Relaxed surfaces of NaAlGe (P4/nmm)

Miller indices refer to the conventional cell with roughly a = 4.2 Å, c = 7.4 Å. A slab's termination, or an adsorbate's site, needn't be the most stable one. Unless it was free, the lattice is the bulk crystal's, which may come from another functional.

A (001) slab (2 Al, 2 Ge and 2 Na atoms), relaxed in RPBE:
6
Lattice="4.2268 0 0 0 4.2268 0 0 0 20.2461" pbc="T T F"
Na 3.17 3.17 7.494
Ge 1.057 1.057 8.486
Al 3.17 1.057 10.123
Al 1.057 3.17 10.123
Ge 3.17 3.17 11.76
Na 1.057 1.057 12.753

A (001) slab with H added as an adsorbate (4 Al, 4 Ge, 1 H and 4 Na atoms), relaxed in RPBE with the first 8 atoms held:
13
Lattice="4.2268 4.2268 0 -4.2268 4.2268 0 0 0 20.2461" pbc="T T F"
Na -1.057 3.17 6.244
Na 3.17 3.17 6.244
Ge 1.057 1.057 7.236
Ge 1.057 5.283 7.236
Al -1.057 1.057 8.873
Al -3.17 3.17 8.873
Al 1.057 3.17 8.873
Al -1.057 5.283 8.873
Ge 3.17 3.17 10.372
Ge -1.057 3.17 10.527
Na 1.057 1.057 11.459
Na 1.057 5.283 11.459
H 3.17 3.17 12.011

A (001) slab with H added as an adsorbate (4 Al, 4 Ge, 1 H and 4 Na atoms), relaxed in RPBE with the first 8 atoms held:
13
Lattice="4.2268 4.2268 0 -4.2268 4.2268 0 0 0 20.2461" pbc="T T F"
Na -1.057 3.17 6.244
Na 3.17 3.17 6.244
Ge 1.057 1.057 7.236
Ge 1.057 5.283 7.236
Al -1.057 1.057 8.873
Al -3.17 3.17 8.873
Al 1.057 3.17 8.873
Al -1.057 5.283 8.873
Ge -1.104 3.17 10.503
Ge -1.009 7.397 10.501
Na 1.06 1.432 12.218
Na 1.06 4.908 12.218
H 1.056 3.17 13.428

A (001) slab with OH added as an adsorbate (4 Al, 4 Ge, 1 H, 4 Na and 1 O atoms), relaxed in RPBE with the first 8 atoms held:
14
Lattice="4.2268 4.2268 0 -4.2268 4.2268 0 0 0 20.2461" pbc="T T F"
Na -1.057 3.17 6.244
Na 3.17 3.17 6.244
Ge 1.057 1.057 7.236
Ge 1.057 5.283 7.236
Al -1.057 1.057 8.873
Al -3.17 3.17 8.873
Al 1.057 3.17 8.873
Al -1.057 5.283 8.873
Ge -1.013 3.17 10.521
Ge 3.126 3.17 10.521
Na -3.166 4.917 12.332
Na 1.061 5.65 12.332
O 1.031 7.397 13.64
H 1.02 7.397 14.607

A (001) slab with OH added as an adsorbate (4 Al, 4 Ge, 1 H, 4 Na and 1 O atoms), relaxed in RPBE with the first 8 atoms held:
14
Lattice="4.2268 4.2268 0 -4.2268 4.2268 0 0 0 20.2461" pbc="T T F"
Na -1.057 3.17 6.244
Na 3.17 3.17 6.244
Ge 1.057 1.057 7.236
Ge 1.057 5.283 7.236
Al -1.057 1.057 8.873
Al -3.17 3.17 8.873
Al 1.057 3.17 8.873
Al -1.057 5.283 8.873
Ge -1.06 3.167 10.506
Ge 3.159 3.159 10.524
Na 0.964 0.964 11.86
Na -0.412 3.814 13.497
O 1.496 1.496 13.921
H 1.116 1.116 14.729

A (001) slab (4 Al, 4 Ge and 4 Na atoms), relaxed in RPBE with the first 8 atoms held:
12
Lattice="4.2268 4.2268 0 -4.2268 4.2268 0 0 0 20.2461" pbc="T T F"
Na -1.057 3.17 6.244
Na 3.17 3.17 6.244
Ge 1.057 1.057 7.236
Ge 1.057 5.283 7.236
Al -1.057 1.057 8.873
Al -3.17 3.17 8.873
Al 1.057 3.17 8.873
Al -1.057 5.283 8.873
Ge -1.057 3.17 10.513
Ge -1.057 7.395 10.513
Na -3.165 5.283 11.502
Na 1.05 5.283 11.5
